Relaxed structures from a DFT study of SiH2(NEt2)2 adsorbed on Si(100)-(2×1), with one F on each dimer atom

They can include metastable forms and reference structures, such as a clean host or a free molecule. Learned potentials proposed many of the starting structures, and made any amorphous part.

A slab (C8F16H54N2Si113), relaxed in r2SCAN+rVV10 with the first 64 atoms held:
193
Lattice="15.3747 0 0 0 15.3747 0 0 0 34" pbc="T T F"
H 1.139 0 5.004
H 2.704 0 5.004
H 4.983 0 5.004
H 6.548 0 5.004
H 8.826 0 5.004
H 10.392 0 5.004
H 12.67 0 5.004
H 14.236 0 5.004
H 1.137 3.844 5
H 2.707 3.844 5
H 4.98 3.844 5
H 6.551 3.844 5
H 8.824 3.844 5
H 10.394 3.844 5
H 12.668 3.844 5
H 14.238 3.844 5
H 1.139 7.687 5.004
H 2.704 7.687 5.004
H 4.983 7.687 5.004
H 6.548 7.687 5.004
H 8.826 7.687 5.004
H 10.392 7.687 5.004
H 12.67 7.687 5.004
H 14.236 7.687 5.004
H 1.137 11.531 5
H 2.707 11.531 5
H 4.98 11.531 5
H 6.551 11.531 5
H 8.824 11.531 5
H 10.394 11.531 5
H 12.668 11.531 5
H 14.238 11.531 5
Si 0 0 5.927
Si 3.844 0 5.927
Si 7.687 0 5.927
Si 11.531 0 5.927
Si 0 3.844 5.927
Si 3.844 3.844 5.927
Si 7.687 3.844 5.927
Si 11.531 3.844 5.927
Si 0 7.687 5.927
Si 3.844 7.687 5.927
Si 7.687 7.687 5.927
Si 11.531 7.687 5.927
Si 0 11.531 5.927
Si 3.844 11.531 5.927
Si 7.687 11.531 5.927
Si 11.531 11.531 5.927
Si 0 1.922 7.286
Si 3.844 1.922 7.286
Si 7.687 1.922 7.286
Si 11.531 1.922 7.286
Si 0 5.766 7.286
Si 3.844 5.766 7.286
Si 7.687 5.766 7.286
Si 11.531 5.766 7.286
Si 0 9.609 7.286
Si 3.844 9.609 7.286
Si 7.687 9.609 7.286
Si 11.531 9.609 7.286
Si 0 13.453 7.286
Si 3.844 13.453 7.286
Si 7.687 13.453 7.286
Si 11.531 13.453 7.286
Si 5.769 1.945 8.647
Si 9.606 1.946 8.646
Si 1.92 1.953 8.639
Si 13.455 1.954 8.639
Si 1.921 5.74 8.642
Si 5.767 5.736 8.645
Si 9.608 5.737 8.644
Si 13.453 5.74 8.643
Si 1.921 9.636 8.642
Si 5.768 9.639 8.647
Si 9.607 9.639 8.646
Si 13.453 9.637 8.643
Si 1.921 13.424 8.64
Si 5.767 13.425 8.645
Si 9.607 13.425 8.645
Si 13.454 13.424 8.64
Si 1.916 0.003 9.92
Si 13.46 0.003 9.919
Si 1.922 7.688 9.931
Si 5.767 7.686 9.932
Si 9.609 7.687 9.932
Si 13.451 7.689 9.933
Si 5.774 15.37 9.939
Si 9.599 15.37 9.938
Si 1.92 3.846 10.066
Si 5.769 3.841 10.072
Si 9.607 3.842 10.07
Si 13.454 3.847 10.067
Si 1.921 11.53 10.066
Si 5.772 11.534 10.077
Si 9.604 11.534 10.076
Si 13.453 11.53 10.068
Si 3.836 0.004 11.239
Si 11.539 0.004 11.234
Si 0.001 0.002 11.257
Si 0 7.688 11.259
Si 3.844 7.687 11.259
Si 7.688 7.683 11.262
Si 11.53 7.69 11.263
Si 7.686 15.355 11.292
Si 0 3.844 11.46
Si 3.842 3.845 11.454
Si 7.689 3.833 11.47
Si 11.533 3.846 11.456
Si 0 11.533 11.46
Si 3.843 11.53 11.454
Si 7.689 11.546 11.486
Si 11.531 11.533 11.458
Si 0.001 1.844 12.729
Si 3.84 1.842 12.71
Si 7.689 1.833 12.748
Si 11.538 1.839 12.706
Si 0 5.844 12.729
Si 3.843 5.842 12.727
Si 7.689 5.837 12.734
Si 11.53 5.843 12.731
Si 0 9.532 12.729
Si 3.843 9.532 12.728
Si 7.688 9.529 12.729
Si 11.529 9.535 12.733
Si 0 13.533 12.728
Si 3.836 13.539 12.7
Si 11.535 13.546 12.7
Si 7.691 13.529 12.804
Si 1.926 1.21 13.924
Si 5.75 1.214 13.931
Si 9.629 1.225 13.936
Si 13.45 1.21 13.923
Si 1.922 6.477 13.932
Si 5.765 6.47 13.932
Si 9.61 6.475 13.938
Si 13.453 6.478 13.932
Si 1.922 8.898 13.932
Si 5.765 8.891 13.926
Si 9.607 8.897 13.937
Si 13.453 8.899 13.933
Si 1.926 14.165 13.922
Si 5.725 14.175 13.944
Si 13.448 14.165 13.921
Si 9.65 14.167 13.966
F 1.937 1.76 15.43
F 5.678 1.79 15.423
F 13.44 1.763 15.428
F 9.682 1.926 15.377
F 1.924 5.927 15.437
F 5.762 5.927 15.44
F 9.611 5.928 15.445
F 13.454 5.929 15.438
F 1.924 9.447 15.438
F 5.764 9.435 15.435
F 9.598 9.449 15.443
F 13.454 9.446 15.439
F 9.84 13.505 15.415
F 1.938 13.612 15.426
F 5.543 13.628 15.442
F 13.437 13.611 15.424
H 7.824 15.082 15.918
H 7.791 3.316 16.352
H 7.509 12.757 16.369
H 9.656 0.346 17.39
C 7.497 3.577 17.37
H 6.415 3.72 17.384
H 6.26 10.896 17.391
H 8.552 11.863 17.447
C 7.676 12.525 17.422
Si 8.235 15.285 17.368
H 7.96 4.534 17.622
H 5.582 0.143 17.88
H 5.58 12.438 17.938
H 5.396 1.879 17.991
C 6.461 11.795 17.976
N 7.374 1.179 18.113
N 7.956 13.776 18.114
H 9.034 2.406 18.309
C 5.951 1.03 18.405
C 7.946 2.499 18.353
H 6.613 11.484 19.011
H 10.452 13.264 19.138
H 7.704 2.819 19.374
H 9.509 11.803 19.453
C 8.356 13.653 19.517
C 9.634 12.85 19.732
C 5.653 0.887 19.893
H 8.492 14.665 19.911
H 4.576 0.814 20.06
H 7.539 13.214 20.103
H 6.124 15.364 20.294
H 6.019 1.746 20.457
H 9.923 12.878 20.784

A slab (C8F16H54N2Si113), relaxed in r2SCAN+rVV10 with the first 64 atoms held:
193
Lattice="15.3747 0 0 0 15.3747 0 0 0 34" pbc="T T F"
H 1.139 0 5.004
H 2.704 0 5.004
H 4.983 0 5.004
H 6.548 0 5.004
H 8.826 0 5.004
H 10.392 0 5.004
H 12.67 0 5.004
H 14.236 0 5.004
H 1.137 3.844 5
H 2.707 3.844 5
H 4.98 3.844 5
H 6.551 3.844 5
H 8.824 3.844 5
H 10.394 3.844 5
H 12.668 3.844 5
H 14.238 3.844 5
H 1.139 7.687 5.004
H 2.704 7.687 5.004
H 4.983 7.687 5.004
H 6.548 7.687 5.004
H 8.826 7.687 5.004
H 10.392 7.687 5.004
H 12.67 7.687 5.004
H 14.236 7.687 5.004
H 1.137 11.531 5
H 2.707 11.531 5
H 4.98 11.531 5
H 6.551 11.531 5
H 8.824 11.531 5
H 10.394 11.531 5
H 12.668 11.531 5
H 14.238 11.531 5
Si 0 0 5.927
Si 3.844 0 5.927
Si 7.687 0 5.927
Si 11.531 0 5.927
Si 0 3.844 5.927
Si 3.844 3.844 5.927
Si 7.687 3.844 5.927
Si 11.531 3.844 5.927
Si 0 7.687 5.927
Si 3.844 7.687 5.927
Si 7.687 7.687 5.927
Si 11.531 7.687 5.927
Si 0 11.531 5.927
Si 3.844 11.531 5.927
Si 7.687 11.531 5.927
Si 11.531 11.531 5.927
Si 0 1.922 7.286
Si 3.844 1.922 7.286
Si 7.687 1.922 7.286
Si 11.531 1.922 7.286
Si 0 5.766 7.286
Si 3.844 5.766 7.286
Si 7.687 5.766 7.286
Si 11.531 5.766 7.286
Si 0 9.609 7.286
Si 3.844 9.609 7.286
Si 7.687 9.609 7.286
Si 11.531 9.609 7.286
Si 0 13.453 7.286
Si 3.844 13.453 7.286
Si 7.687 13.453 7.286
Si 11.531 13.453 7.286
Si 1.923 1.949 8.642
Si 5.765 1.949 8.644
Si 9.61 1.952 8.642
Si 13.451 1.952 8.641
Si 1.922 5.738 8.644
Si 5.765 5.737 8.645
Si 9.609 5.738 8.644
Si 13.453 5.738 8.644
Si 1.923 9.637 8.645
Si 5.764 9.638 8.646
Si 9.609 9.637 8.643
Si 13.453 9.637 8.643
Si 1.922 13.423 8.642
Si 5.766 13.423 8.643
Si 9.61 13.426 8.643
Si 13.452 13.425 8.643
Si 9.614 0.003 9.929
Si 13.448 0.003 9.926
Si 1.922 7.687 9.933
Si 5.765 7.687 9.933
Si 9.609 7.688 9.932
Si 13.454 7.688 9.932
Si 1.922 15.372 9.926
Si 5.766 15.371 9.929
Si 1.922 3.843 10.07
Si 5.764 3.842 10.072
Si 9.609 3.844 10.07
Si 13.453 3.844 10.071
Si 1.924 11.532 10.073
Si 5.762 11.533 10.075
Si 9.61 11.531 10.069
Si 13.453 11.531 10.07
Si 15.371 0.005 11.244
Si 7.692 0.006 11.251
Si 11.532 0.001 11.262
Si 0.001 7.689 11.262
Si 3.843 7.685 11.263
Si 7.687 7.689 11.261
Si 11.531 7.688 11.259
Si 3.843 15.361 11.254
Si 0.001 3.841 11.462
Si 3.841 3.835 11.465
Si 7.688 3.842 11.463
Si 11.531 3.843 11.463
Si 0.001 11.535 11.461
Si 3.841 11.54 11.475
Si 7.688 11.533 11.46
Si 11.531 11.533 11.463
Si 0.007 1.836 12.723
Si 3.843 1.821 12.717
Si 7.687 1.841 12.73
Si 11.533 1.843 12.734
Si 0.001 5.842 12.73
Si 3.843 5.839 12.732
Si 7.687 5.844 12.729
Si 11.531 5.844 12.729
Si 0.001 9.534 12.732
Si 3.843 9.531 12.732
Si 7.686 9.533 12.731
Si 11.531 9.532 12.729
Si 0.004 13.545 12.71
Si 7.693 13.54 12.716
Si 11.533 13.532 12.734
Si 3.839 13.542 12.752
Si 1.927 1.222 13.947
Si 5.762 1.22 13.937
Si 9.609 1.211 13.937
Si 13.46 1.209 13.928
Si 1.921 6.475 13.935
Si 5.765 6.475 13.933
Si 9.609 6.477 13.932
Si 13.454 6.477 13.932
Si 1.922 8.897 13.937
Si 5.765 8.897 13.935
Si 9.609 8.899 13.933
Si 13.453 8.899 13.933
Si 5.78 14.164 13.933
Si 9.608 14.164 13.934
Si 13.462 14.165 13.926
Si 1.906 14.151 13.962
F 9.614 1.768 15.441
F 13.47 1.751 15.438
F 5.748 1.871 15.4
F 1.919 1.98 15.361
F 1.921 5.927 15.441
F 5.768 5.925 15.439
F 9.608 5.927 15.438
F 13.452 5.927 15.438
F 1.922 9.442 15.443
F 5.766 9.443 15.441
F 9.61 9.447 15.438
F 13.451 9.447 15.439
F 1.792 13.393 15.372
F 5.843 13.53 15.405
F 9.606 13.603 15.436
F 13.475 13.621 15.435
H 3.447 15.25 15.989
H 7.304 15.23 16.507
H 1.073 0.134 16.597
H 4.191 13.382 17.393
Si 3.728 14.791 17.404
C 7.47 0.186 17.535
H 7.592 1.269 17.526
C 0.985 0.092 17.685
H 4.027 2.098 17.696
H 15.003 1.776 17.764
H 0.191 14.737 17.889
H 8.409 15.122 17.88
H 1.335 2.207 17.951
H 5.733 2.28 18.02
N 5.021 0.306 18.075
C 0.578 1.465 18.204
N 2.246 14.992 18.232
C 4.839 1.732 18.334
H 6.231 14.028 18.391
C 6.316 15.117 18.429
H 2.136 12.349 19.05
H 0.455 1.459 19.289
H 0.532 13.05 19.275
H 6.556 15.373 19.471
C 2.174 14.444 19.586
C 1.556 13.052 19.65
C 4.513 2.045 19.79
H 4.43 3.124 19.941
H 3.19 14.412 19.995
H 3.567 1.583 20.075
H 1.617 15.134 20.232
H 5.292 1.675 20.459
H 1.533 12.689 20.68

A slab (C8F16H54N2Si113), relaxed in r2SCAN+rVV10 with the first 64 atoms held:
193
Lattice="15.3747 0 0 0 15.3747 0 0 0 34" pbc="T T F"
H 1.139 0 5.004
H 2.704 0 5.004
H 4.983 0 5.004
H 6.548 0 5.004
H 8.826 0 5.004
H 10.392 0 5.004
H 12.67 0 5.004
H 14.236 0 5.004
H 1.137 3.844 5
H 2.707 3.844 5
H 4.98 3.844 5
H 6.551 3.844 5
H 8.824 3.844 5
H 10.394 3.844 5
H 12.668 3.844 5
H 14.238 3.844 5
H 1.139 7.687 5.004
H 2.704 7.687 5.004
H 4.983 7.687 5.004
H 6.548 7.687 5.004
H 8.826 7.687 5.004
H 10.392 7.687 5.004
H 12.67 7.687 5.004
H 14.236 7.687 5.004
H 1.137 11.531 5
H 2.707 11.531 5
H 4.98 11.531 5
H 6.551 11.531 5
H 8.824 11.531 5
H 10.394 11.531 5
H 12.668 11.531 5
H 14.238 11.531 5
Si 0 0 5.927
Si 3.844 0 5.927
Si 7.687 0 5.927
Si 11.531 0 5.927
Si 0 3.844 5.927
Si 3.844 3.844 5.927
Si 7.687 3.844 5.927
Si 11.531 3.844 5.927
Si 0 7.687 5.927
Si 3.844 7.687 5.927
Si 7.687 7.687 5.927
Si 11.531 7.687 5.927
Si 0 11.531 5.927
Si 3.844 11.531 5.927
Si 7.687 11.531 5.927
Si 11.531 11.531 5.927
Si 0 1.922 7.286
Si 3.844 1.922 7.286
Si 7.687 1.922 7.286
Si 11.531 1.922 7.286
Si 0 5.766 7.286
Si 3.844 5.766 7.286
Si 7.687 5.766 7.286
Si 11.531 5.766 7.286
Si 0 9.609 7.286
Si 3.844 9.609 7.286
Si 7.687 9.609 7.286
Si 11.531 9.609 7.286
Si 0 13.453 7.286
Si 3.844 13.453 7.286
Si 7.687 13.453 7.286
Si 11.531 13.453 7.286
Si 1.922 1.95 8.643
Si 13.453 1.948 8.643
Si 5.765 1.951 8.643
Si 9.61 1.952 8.641
Si 1.923 5.737 8.645
Si 5.765 5.738 8.645
Si 9.609 5.737 8.644
Si 13.452 5.738 8.643
Si 1.922 9.637 8.645
Si 5.765 9.638 8.645
Si 9.609 9.636 8.642
Si 13.454 9.638 8.645
Si 1.923 13.425 8.644
Si 5.765 13.426 8.643
Si 9.61 13.424 8.641
Si 13.452 13.422 8.642
Si 1.923 0.001 9.932
Si 5.764 0.002 9.929
Si 9.613 0.001 9.924
Si 1.922 7.687 9.932
Si 5.765 7.688 9.933
Si 9.609 7.687 9.932
Si 13.454 7.687 9.932
Si 13.45 15.37 9.927
Si 1.925 3.842 10.073
Si 5.765 3.844 10.071
Si 9.609 3.844 10.071
Si 13.451 3.844 10.068
Si 1.921 11.532 10.072
Si 5.763 11.533 10.072
Si 9.61 11.529 10.067
Si 13.456 11.532 10.073
Si 7.692 0 11.245
Si 3.845 0.01 11.26
Si 11.53 0.003 11.257
Si 0.001 7.685 11.261
Si 3.843 7.689 11.262
Si 7.687 7.687 11.261
Si 11.531 7.687 11.26
Si 15.37 15.362 11.251
Si 3.846 3.839 11.47
Si 7.687 3.842 11.462
Si 11.531 3.841 11.463
Si 15.372 3.842 11.457
Si 0.003 11.536 11.47
Si 3.841 11.539 11.467
Si 7.688 11.53 11.457
Si 11.531 11.531 11.46
Si 3.852 1.839 12.747
Si 7.687 1.834 12.717
Si 11.532 1.841 12.735
Si 15.367 1.831 12.705
Si 0.001 5.84 12.731
Si 3.844 5.844 12.732
Si 7.686 5.843 12.731
Si 11.531 5.844 12.729
Si 0.001 9.53 12.73
Si 3.843 9.534 12.732
Si 7.687 9.532 12.729
Si 11.531 9.531 12.729
Si 0.008 13.537 12.746
Si 3.838 13.548 12.729
Si 7.69 13.536 12.713
Si 11.527 13.533 12.723
Si 1.908 1.238 13.929
Si 5.781 1.205 13.948
Si 9.605 1.208 13.93
Si 13.458 1.207 13.934
Si 1.922 6.474 13.936
Si 5.766 6.479 13.936
Si 9.609 6.477 13.933
Si 13.453 6.476 13.933
Si 1.922 8.896 13.935
Si 5.766 8.9 13.934
Si 9.609 8.898 13.932
Si 13.454 8.897 13.933
Si 5.77 14.151 13.925
Si 9.605 14.163 13.928
Si 13.446 14.158 13.932
Si 1.93 14.176 13.963
F 5.865 1.823 15.424
F 9.597 1.757 15.435
F 13.469 1.77 15.436
F 1.827 1.958 15.357
F 1.92 5.925 15.441
F 5.766 5.932 15.441
F 9.611 5.928 15.438
F 13.453 5.926 15.438
F 1.92 9.445 15.441
F 9.609 9.448 15.438
F 13.454 9.447 15.438
F 5.767 9.45 15.439
F 1.943 13.533 15.431
F 5.799 13.486 15.382
F 9.6 13.607 15.432
F 13.408 13.582 15.428
H 3.715 0.2 16.335
H 0.259 15.168 16.475
H 6.886 0.084 17.072
H 3.903 2.414 17.377
C 15.373 14.999 17.525
Si 3.563 0.988 17.616
H 0.35 2.274 17.583
H 5.015 13.881 17.557
H 14.97 13.99 17.615
H 7.497 13.934 17.741
H 14.58 0.328 17.784
H 1.829 3.096 18.029
C 6.903 14.824 17.961
N 1.951 1.037 18.187
H 1.922 14.339 18.229
C 1.177 2.264 18.306
C 5.482 14.443 18.366
C 1.228 15.166 18.41
N 4.639 0.21 18.687
H 7.411 0.005 18.752
H 5.516 13.768 19.229
H 0.923 15.074 19.462
C 0.626 2.493 19.708
H 0.097 3.446 19.756
C 4.796 0.757 20.031
H 15.297 1.711 19.998
H 4.445 1.796 20.03
H 5.861 0.801 20.286
H 1.435 2.508 20.442
H 2.964 0.004 20.889
H 4.347 14.304 21.116
C 4.034 15.35 21.095
H 4.209 0.396 22.087

A slab (C8F16H54N2Si113), relaxed in r2SCAN+rVV10 with the first 64 atoms held:
193
Lattice="15.3747 0 0 0 15.3747 0 0 0 34" pbc="T T F"
H 1.139 0 5.004
H 2.704 0 5.004
H 4.983 0 5.004
H 6.548 0 5.004
H 8.826 0 5.004
H 10.392 0 5.004
H 12.67 0 5.004
H 14.236 0 5.004
H 1.137 3.844 5
H 2.707 3.844 5
H 4.98 3.844 5
H 6.551 3.844 5
H 8.824 3.844 5
H 10.394 3.844 5
H 12.668 3.844 5
H 14.238 3.844 5
H 1.139 7.687 5.004
H 2.704 7.687 5.004
H 4.983 7.687 5.004
H 6.548 7.687 5.004
H 8.826 7.687 5.004
H 10.392 7.687 5.004
H 12.67 7.687 5.004
H 14.236 7.687 5.004
H 1.137 11.531 5
H 2.707 11.531 5
H 4.98 11.531 5
H 6.551 11.531 5
H 8.824 11.531 5
H 10.394 11.531 5
H 12.668 11.531 5
H 14.238 11.531 5
Si 0 0 5.927
Si 3.844 0 5.927
Si 7.687 0 5.927
Si 11.531 0 5.927
Si 0 3.844 5.927
Si 3.844 3.844 5.927
Si 7.687 3.844 5.927
Si 11.531 3.844 5.927
Si 0 7.687 5.927
Si 3.844 7.687 5.927
Si 7.687 7.687 5.927
Si 11.531 7.687 5.927
Si 0 11.531 5.927
Si 3.844 11.531 5.927
Si 7.687 11.531 5.927
Si 11.531 11.531 5.927
Si 0 1.922 7.286
Si 3.844 1.922 7.286
Si 7.687 1.922 7.286
Si 11.531 1.922 7.286
Si 0 5.766 7.286
Si 3.844 5.766 7.286
Si 7.687 5.766 7.286
Si 11.531 5.766 7.286
Si 0 9.609 7.286
Si 3.844 9.609 7.286
Si 7.687 9.609 7.286
Si 11.531 9.609 7.286
Si 0 13.453 7.286
Si 3.844 13.453 7.286
Si 7.687 13.453 7.286
Si 11.531 13.453 7.286
Si 1.921 1.95 8.642
Si 5.767 1.95 8.645
Si 9.608 1.95 8.644
Si 13.453 1.951 8.641
Si 1.922 5.737 8.643
Si 5.767 5.736 8.646
Si 9.607 5.736 8.646
Si 13.453 5.738 8.643
Si 1.922 9.637 8.643
Si 5.766 9.636 8.645
Si 9.608 9.637 8.645
Si 13.453 9.635 8.642
Si 1.921 13.424 8.641
Si 5.767 13.427 8.644
Si 9.607 13.427 8.644
Si 13.454 13.424 8.641
Si 1.919 -0.001 9.925
Si 5.771 0.002 9.933
Si 9.605 0.002 9.934
Si 13.457 -0.001 9.925
Si 1.921 7.688 9.93
Si 5.767 7.686 9.934
Si 9.606 7.686 9.934
Si 13.453 7.687 9.931
Si 1.922 3.843 10.069
Si 5.769 3.842 10.075
Si 9.604 3.842 10.076
Si 13.454 3.844 10.069
Si 1.923 11.531 10.068
Si 5.766 11.532 10.069
Si 9.606 11.533 10.071
Si 13.454 11.529 10.065
Si 3.841 15.371 11.246
Si 11.536 15.371 11.246
Si 0 0.002 11.257
Si 7.687 0.008 11.273
Si 0 7.687 11.259
Si 3.842 7.688 11.258
Si 7.686 7.685 11.267
Si 11.531 7.687 11.258
Si 0.001 3.842 11.462
Si 3.844 3.839 11.461
Si 7.686 3.834 11.481
Si 11.531 3.842 11.458
Si 0 11.53 11.458
Si 3.844 11.535 11.46
Si 7.684 11.539 11.466
Si 11.533 11.529 11.456
Si 0.002 1.843 12.733
Si 3.848 1.83 12.716
Si 11.536 1.836 12.713
Si 0 5.844 12.729
Si 3.842 5.843 12.725
Si 7.685 5.841 12.744
Si 11.53 5.843 12.727
Si 0 9.531 12.728
Si 3.842 9.534 12.726
Si 7.686 9.536 12.73
Si 11.532 9.532 12.727
Si -0.001 13.531 12.722
Si 3.851 13.538 12.721
Si 7.685 13.541 12.738
Si 11.535 13.53 12.717
Si 7.686 1.836 12.768
Si 1.929 1.204 13.926
Si 9.63 1.194 13.935
Si 13.451 1.208 13.927
Si 1.922 6.478 13.931
Si 5.757 6.485 13.932
Si 9.613 6.483 13.934
Si 13.452 6.477 13.931
Si 1.922 8.899 13.931
Si 5.763 8.904 13.931
Si 9.61 8.903 13.931
Si 13.452 8.898 13.931
Si 9.619 14.149 13.932
Si 1.923 14.159 13.918
Si 13.453 14.162 13.926
Si 5.75 1.216 13.966
Si 5.764 14.152 13.958
F 1.943 1.742 15.437
F 9.718 1.754 15.433
F 13.439 1.758 15.433
F 5.64 1.927 15.401
F 1.924 5.928 15.436
F 9.633 5.95 15.445
F 13.45 5.926 15.436
F 5.728 5.955 15.445
F 1.922 9.448 15.436
F 5.76 9.448 15.438
F 9.613 9.449 15.437
F 13.452 9.447 15.437
F 5.72 13.437 15.39
F 1.914 13.603 15.422
F 9.658 13.558 15.419
F 13.451 13.612 15.431
H 7.365 0.118 16.138
H 7.766 3.439 16.124
H 4.993 15.345 16.817
C 7.786 3.856 17.134
H 7.076 4.683 17.178
H 8.782 4.263 17.309
Si 7.705 0.121 17.615
H 3.064 14.08 17.643
H 4.495 13.037 17.702
H 10.147 2.589 17.801
H 8.816 14.544 17.851
C 4.919 15.15 17.889
H 6.402 2.44 17.976
C 4.035 13.933 18.12
N 8.301 1.629 18.163
C 7.422 2.792 18.162
H 4.433 0.662 18.323
H 10.239 0.929 18.345
N 6.274 14.992 18.4
C 9.699 1.867 18.494
H 7.402 3.25 19.16
H 3.853 13.763 19.182
C 6.39 14.722 19.833
C 9.904 2.344 19.928
H 10.97 2.444 20.142
H 9.443 3.318 20.101
H 5.906 13.767 20.068
H 7.452 14.583 20.059
H 6.319 1.399 20.517
H 4.756 0.575 20.586
H 9.473 1.633 20.636
C 5.831 0.446 20.729
H 5.996 0.2 21.779

A slab (F16H32Si112), relaxed in r2SCAN+rVV10 with the first 64 atoms held:
160
Lattice="15.3747 0 0 0 15.3747 0 0 0 27" pbc="T T F"
H 1.139 0 5.004
H 2.704 0 5.004
H 4.983 0 5.004
H 6.548 0 5.004
H 8.826 0 5.004
H 10.392 0 5.004
H 12.67 0 5.004
H 14.236 0 5.004
H 1.137 3.844 5
H 2.707 3.844 5
H 4.98 3.844 5
H 6.551 3.844 5
H 8.824 3.844 5
H 10.394 3.844 5
H 12.668 3.844 5
H 14.238 3.844 5
H 1.139 7.687 5.004
H 2.704 7.687 5.004
H 4.983 7.687 5.004
H 6.548 7.687 5.004
H 8.826 7.687 5.004
H 10.392 7.687 5.004
H 12.67 7.687 5.004
H 14.236 7.687 5.004
H 1.137 11.531 5
H 2.707 11.531 5
H 4.98 11.531 5
H 6.551 11.531 5
H 8.824 11.531 5
H 10.394 11.531 5
H 12.668 11.531 5
H 14.238 11.531 5
Si 0 0 5.927
Si 3.844 0 5.927
Si 7.687 0 5.927
Si 11.531 0 5.927
Si 0 3.844 5.927
Si 3.844 3.844 5.927
Si 7.687 3.844 5.927
Si 11.531 3.844 5.927
Si 0 7.687 5.927
Si 3.844 7.687 5.927
Si 7.687 7.687 5.927
Si 11.531 7.687 5.927
Si 0 11.531 5.927
Si 3.844 11.531 5.927
Si 7.687 11.531 5.927
Si 11.531 11.531 5.927
Si 0 1.922 7.286
Si 3.844 1.922 7.286
Si 7.687 1.922 7.286
Si 11.531 1.922 7.286
Si 0 5.766 7.286
Si 3.844 5.766 7.286
Si 7.687 5.766 7.286
Si 11.531 5.766 7.286
Si 0 9.609 7.286
Si 3.844 9.609 7.286
Si 7.687 9.609 7.286
Si 11.531 9.609 7.286
Si 0 13.453 7.286
Si 3.844 13.453 7.286
Si 7.687 13.453 7.286
Si 11.531 13.453 7.286
Si 5.766 1.95 8.644
Si 9.609 1.95 8.643
Si 1.922 1.95 8.643
Si 13.453 1.95 8.643
Si 1.922 5.738 8.643
Si 5.766 5.738 8.644
Si 9.609 5.738 8.643
Si 13.453 5.738 8.643
Si 1.922 9.637 8.643
Si 5.766 9.637 8.644
Si 9.609 9.637 8.643
Si 13.453 9.637 8.643
Si 1.922 13.425 8.643
Si 5.765 13.425 8.644
Si 9.609 13.425 8.643
Si 13.453 13.425 8.643
Si 1.922 0 9.931
Si 5.765 0 9.932
Si 9.609 0 9.931
Si 13.453 0 9.931
Si 1.922 7.688 9.931
Si 5.765 7.688 9.932
Si 9.609 7.688 9.931
Si 13.453 7.688 9.931
Si 1.922 3.844 10.07
Si 5.766 3.844 10.07
Si 9.609 3.844 10.069
Si 13.453 3.844 10.07
Si 1.922 11.531 10.07
Si 5.765 11.531 10.07
Si 9.609 11.532 10.07
Si 13.453 11.531 10.07
Si 0 0 11.259
Si 3.843 0.001 11.26
Si 7.687 0.001 11.258
Si 11.532 0.001 11.259
Si 0 7.688 11.259
Si 3.844 7.688 11.259
Si 7.687 7.688 11.259
Si 11.531 7.688 11.259
Si 0 3.844 11.462
Si 3.844 3.844 11.462
Si 7.688 3.845 11.462
Si 11.53 3.844 11.462
Si 0 11.532 11.462
Si 3.843 11.532 11.462
Si 7.687 11.531 11.461
Si 11.531 11.532 11.462
Si 0 1.843 12.729
Si 3.843 1.844 12.73
Si 7.687 1.844 12.729
Si 11.531 1.843 12.73
Si 0 5.845 12.729
Si 3.844 5.845 12.729
Si 7.687 5.845 12.729
Si 11.531 5.845 12.729
Si 0 9.531 12.729
Si 3.844 9.531 12.73
Si 7.687 9.531 12.729
Si 11.531 9.531 12.729
Si 0 13.532 12.729
Si 3.843 13.532 12.73
Si 7.687 13.533 12.728
Si 11.531 13.533 12.73
Si 1.921 1.212 13.934
Si 5.766 1.212 13.933
Si 9.608 1.212 13.934
Si 13.453 1.212 13.933
Si 1.922 6.477 13.934
Si 5.765 6.477 13.933
Si 9.609 6.477 13.934
Si 13.453 6.477 13.933
Si 1.922 8.899 13.934
Si 5.765 8.899 13.934
Si 9.609 8.899 13.933
Si 13.453 8.899 13.933
Si 1.921 14.165 13.934
Si 5.767 14.165 13.932
Si 9.608 14.165 13.932
Si 13.454 14.165 13.934
F 1.919 1.764 15.437
F 5.767 1.762 15.437
F 9.607 1.763 15.437
F 13.454 1.765 15.436
F 1.921 5.925 15.437
F 5.766 5.924 15.436
F 9.609 5.924 15.437
F 13.453 5.925 15.436
F 1.922 9.451 15.437
F 5.765 9.451 15.437
F 9.609 9.452 15.436
F 13.453 9.451 15.436
F 1.917 13.613 15.437
F 5.77 13.614 15.436
F 9.604 13.613 15.435
F 13.457 13.614 15.437

The free adsorbate (C8H22N2Si), relaxed in r2SCAN+rVV10:
33
C8H22N2Si
Si 0.683 0.244 -1.127
H 0.199 -0.037 -2.508
H 2.083 0.756 -1.17
C -1.948 1.105 1.37
C -1.599 1.363 -0.092
N -0.166 1.496 -0.327
C 0.409 2.795 -0.013
C 0.156 3.857 -1.079
H -1.509 0.163 1.702
H -1.57 1.901 2.013
H -3.03 1.051 1.508
H -1.977 0.534 -0.7
H -2.121 2.261 -0.447
H 0.017 3.14 0.951
H 1.486 2.672 0.121
H -0.912 3.999 -1.256
H 0.617 3.564 -2.024
H 0.574 4.819 -0.776
C -1.024 -3.232 -0.357
C 0.144 -2.499 -1.005
N 0.5 -1.262 -0.326
C 0.948 -1.383 1.056
C 2.222 -2.203 1.229
H -1.895 -2.578 -0.282
H -0.779 -3.585 0.646
H -1.298 -4.105 -0.953
H 1.006 -3.178 -1.067
H -0.116 -2.245 -2.035
H 1.11 -0.37 1.439
H 0.151 -1.81 1.678
H 2.073 -3.244 0.939
H 3.029 -1.793 0.62
H 2.54 -2.195 2.274
